Relaxed surfaces of MgCd7Te8 (F-43m)

Miller indices refer to the conventional cell with roughly a = 13.2 Å. A slab's termination, or an adsorbate's site, needn't be the most stable one. Unless it was free, the lattice is the bulk crystal's, which may come from another functional.

A (110) slab (21 Cd, 3 Mg and 24 Te atoms), relaxed in r2SCAN+rVV10 with the first 16 atoms held:
48
Lattice="9.2019 0 0 0 13.0135 0 0 0 25.9079" pbc="T T F"
Cd 4.601 0 11.791
Te 2.3 1.627 11.791
Te 6.902 1.627 11.791
Cd 0 6.515 11.791
Mg 4.601 6.507 11.791
Te 2.326 8.115 11.791
Te 6.876 8.115 11.791
Cd 0 13.005 11.791
Cd 2.307 3.253 14.098
Cd 6.895 3.253 14.098
Te 0 4.88 14.091
Te 4.601 4.898 14.066
Cd 2.294 9.76 14.085
Cd 6.908 9.76 14.085
Te 0 11.405 14.117
Te 4.601 11.386 14.092
Te 2.282 1.74 6.981
Te 6.919 1.74 6.981
Te 2.3 8.274 6.964
Te 6.902 8.274 6.964
Mg 0 0.446 7.756
Cd 4.601 0.46 7.771
Cd 0 6.965 7.77
Cd 4.601 6.966 7.774
Cd 2.307 3.171 9.387
Cd 6.895 3.171 9.387
Cd 2.295 9.67 9.398
Cd 6.907 9.67 9.398
Te 0 4.828 9.53
Te 0 11.348 9.504
Te 4.601 11.328 9.53
Te 4.601 4.846 9.561
Te 2.288 1.556 16.35
Te 6.914 1.556 16.35
Te 2.301 8.075 16.351
Te 6.901 8.075 16.351
Cd 0 6.414 16.497
Cd 4.601 6.412 16.487
Cd 4.601 12.92 16.499
Mg 0 12.966 16.466
Cd 2.299 3.699 18.106
Cd 6.903 3.699 18.106
Cd 2.3 10.229 18.092
Cd 6.902 10.229 18.092
Te 0 11.562 18.849
Te 0 5.005 18.92
Te 4.601 5.004 18.91
Te 4.601 11.518 18.926

A (100) slab (14 Cd, 2 Mg and 16 Te atoms), relaxed in r2SCAN+rVV10:
32
Lattice="9.2019 0 0 0 9.2019 0 0 0 27.3935" pbc="T T F"
Cd 6.911 2.304 8.72
Te 2.307 4.268 8.716
Te 6.895 4.934 8.716
Cd 2.291 6.898 8.72
Te 2.277 0.324 8.807
Te 6.925 8.878 8.807
Mg 0 0 10.448
Cd 0 4.601 10.389
Cd 4.601 4.601 10.405
Cd 4.601 0 10.455
Te 9.129 2.294 12.043
Te 0.073 6.908 12.043
Te 4.655 2.317 12.086
Te 4.547 6.885 12.086
Cd 2.277 2.309 13.601
Cd 6.925 6.893 13.601
Cd 6.91 2.324 13.793
Cd 2.292 6.878 13.793
Te 2.284 0.054 15.307
Te 6.918 9.148 15.307
Te 2.307 4.528 15.35
Te 6.895 4.674 15.35
Cd 4.601 0 16.939
Mg 4.601 4.601 16.945
Cd 0 0 16.988
Cd 0 4.601 17.004
Te 4.925 2.324 18.587
Te 4.277 6.878 18.587
Cd 2.297 2.31 18.673
Te 8.869 2.294 18.677
Te 0.333 6.908 18.677
Cd 6.905 6.892 18.673

A (110) slab (21 Cd, 3 Mg and 24 Te atoms), relaxed in r2SCAN+rVV10:
48
Lattice="9.2019 0 0 0 13.0135 0 0 0 28.1952" pbc="T T F"
Te 0 5.01 6.967
Te 4.601 5.057 7.064
Cd 2.294 3.838 7.833
Cd 6.908 3.838 7.833
Te 2.328 8.208 9.214
Te 6.874 8.208 9.214
Cd 0 6.66 9.328
Mg 4.601 6.635 9.404
Te 2.301 1.526 9.45
Te 6.901 1.526 9.45
Cd 0 0.163 10.158
Cd 4.601 0.162 10.158
Te 0 4.844 11.666
Te 4.601 4.838 11.679
Cd 2.287 9.395 11.667
Cd 6.915 9.395 11.667
Cd 2.294 3.23 11.831
Cd 6.908 3.23 11.831
Te 0 11.139 11.941
Te 4.601 11.114 11.906
Te 2.278 1.515 14.098
Te 6.924 1.515 14.098
Cd 0 6.288 14.098
Cd 4.601 6.308 14.098
Te 2.295 7.952 14.098
Te 6.907 7.952 14.098
Mg 0 12.882 14.098
Cd 4.601 12.884 14.098
Te 0 11.139 16.254
Te 4.601 11.114 16.289
Cd 2.294 3.23 16.364
Cd 6.908 3.23 16.364
Te 0 4.844 16.529
Te 4.601 4.838 16.516
Cd 2.287 9.395 16.528
Cd 6.915 9.395 16.528
Cd 0 0.163 18.037
Cd 4.601 0.162 18.038
Te 2.301 1.526 18.745
Te 6.901 1.526 18.745
Mg 4.601 6.635 18.791
Cd 0 6.66 18.867
Te 2.328 8.208 18.981
Te 6.874 8.208 18.981
Cd 2.294 3.838 20.363
Cd 6.908 3.838 20.363
Te 4.601 5.057 21.131
Te 0 5.01 21.228

A (331) slab (28 Cd, 4 Mg and 32 Te atoms), relaxed in r2SCAN+rVV10 with the first 24 atoms held:
64
Lattice="9.2019 0 0 4.601 20.0551 0 0 0 25.2085" pbc="T T F"
Cd 2.307 3.693 10.543
Cd 6.895 3.693 10.543
Cd 4.601 13.722 10.549
Cd 9.202 13.713 10.551
Te 4.601 19.011 11.639
Te 2.326 8.955 11.672
Te 6.876 8.955 11.672
Te 9.202 18.999 11.668
Mg 4.601 7.389 12.042
Cd 9.202 7.397 12.04
Cd 6.895 17.418 12.048
Cd 11.509 17.418 12.048
Te 2.3 2.639 13.161
Te 6.902 2.639 13.161
Te 4.601 12.666 13.162
Te 9.202 12.69 13.182
Cd 9.202 1.047 13.536
Cd 4.601 1.056 13.534
Cd 6.908 11.082 13.528
Cd 11.496 11.082 13.528
Te 4.601 6.345 14.625
Te 9.202 6.333 14.653
Te 6.927 16.343 14.658
Te 11.477 16.343 14.658
Te 2.304 8.134 7.083
Te 6.898 8.134 7.083
Te 4.601 18.211 7.126
Te 9.202 18.159 7.064
Cd 4.601 7.07 8.121
Cd 9.202 7.081 8.113
Cd 6.903 17.122 8.121
Cd 11.501 17.122 8.121
Te 2.275 1.743 8.614
Te 6.927 1.743 8.614
Te 4.601 11.798 8.589
Te 9.202 11.805 8.574
Cd 4.601 0.245 8.936
Mg 9.202 0.238 8.993
Cd 6.906 10.268 8.964
Cd 11.497 10.268 8.964
Te 4.601 5.307 10.306
Te 9.202 5.284 10.267
Te 6.903 15.314 10.266
Te 11.501 15.314 10.266
Cd 2.307 4.702 15.079
Cd 6.895 4.702 15.079
Cd 4.601 14.727 15.077
Mg 9.202 14.76 15.057
Cd 4.601 8.733 15.874
Cd 9.202 8.724 15.89
Cd 6.916 18.751 15.867
Cd 11.487 18.751 15.867
Te 9.202 0.125 16.352
Te 4.601 0.156 16.356
Te 6.902 10.174 16.355
Te 11.502 10.174 16.355
Mg 9.202 2.697 17.338
Cd 4.601 2.749 17.412
Cd 6.895 12.76 17.385
Cd 11.509 12.76 17.385
Te 9.202 14.177 17.794
Te 2.264 4.092 17.858
Te 6.938 4.092 17.858
Te 4.601 14.171 17.876

A (210) slab (28 Cd, 4 Mg and 32 Te atoms), relaxed in r2SCAN+rVV10 with the first 20 atoms held:
64
Lattice="13.0135 0 0 -6.5067 14.5495 0 0 0 26.019" pbc="T T F"
Te 1.609 0.719 11.531
Te 8.134 0.728 11.555
Te -1.627 8.003 11.555
Te 4.898 7.978 11.563
Cd 0 5.82 12.282
Mg 6.507 5.82 12.282
Cd -3.253 13.102 12.286
Cd 3.253 13.087 12.278
Te -1.627 3.637 13.01
Te 4.898 3.662 13.002
Te -4.88 10.912 13.009
Te 1.609 10.92 13.034
Cd 0.009 1.455 13.737
Cd 6.498 1.455 13.737
Cd -3.253 8.726 13.745
Cd 3.253 8.734 13.729
Te 8.115 6.539 14.44
Te 1.627 6.547 14.465
Te -1.609 13.798 14.473
Te 4.88 13.823 14.464
Te 5 6.786 6.915
Te -4.824 14.132 7.037
Te 11.134 2.02 8.426
Te 4.675 2.217 8.372
Cd 5.899 4.712 8.353
Te 1.366 9.317 8.414
Te 7.937 9.49 8.35
Cd -3.905 12.018 8.376
Cd 0.067 3.687 9.009
Cd 3.486 7.446 9.035
Cd 3.297 11 8.981
Mg 0.119 0.108 9.108
Cd 5.989 0.334 9.82
Cd 9.247 7.616 9.814
Te 8.119 5.079 10.127
Te -1.625 12.337 10.089
Te 1.846 5.239 10.207
Te 5.109 12.473 10.228
Cd 6.632 10.06 10.749
Cd 3.343 2.828 10.753
Cd 9.829 2.882 10.777
Cd 0.077 10.154 10.789
Cd 3.307 4.437 15.215
Mg 0.074 11.626 15.246
Cd 6.519 11.675 15.214
Cd 9.848 4.362 15.271
Te 8.395 1.91 15.807
Te -1.344 9.221 15.805
Te 1.565 2.315 15.972
Te 4.758 9.601 15.995
Cd 5.956 7.137 16.121
Cd -3.795 14.365 16.124
Cd 6.573 3.523 16.873
Cd -3.216 10.791 16.87
Cd 0.234 6.773 17.008
Cd 3.517 14.057 17.032
Te 1.344 12.369 17.546
Te -1.856 5.024 17.61
Te 4.654 5.212 17.628
Te -5.14 12.479 17.626
Mg -0.689 2.545 17.693
Cd 2.393 9.849 17.773
Te 11.726 0.307 18.968
Te 1.924 7.525 18.996
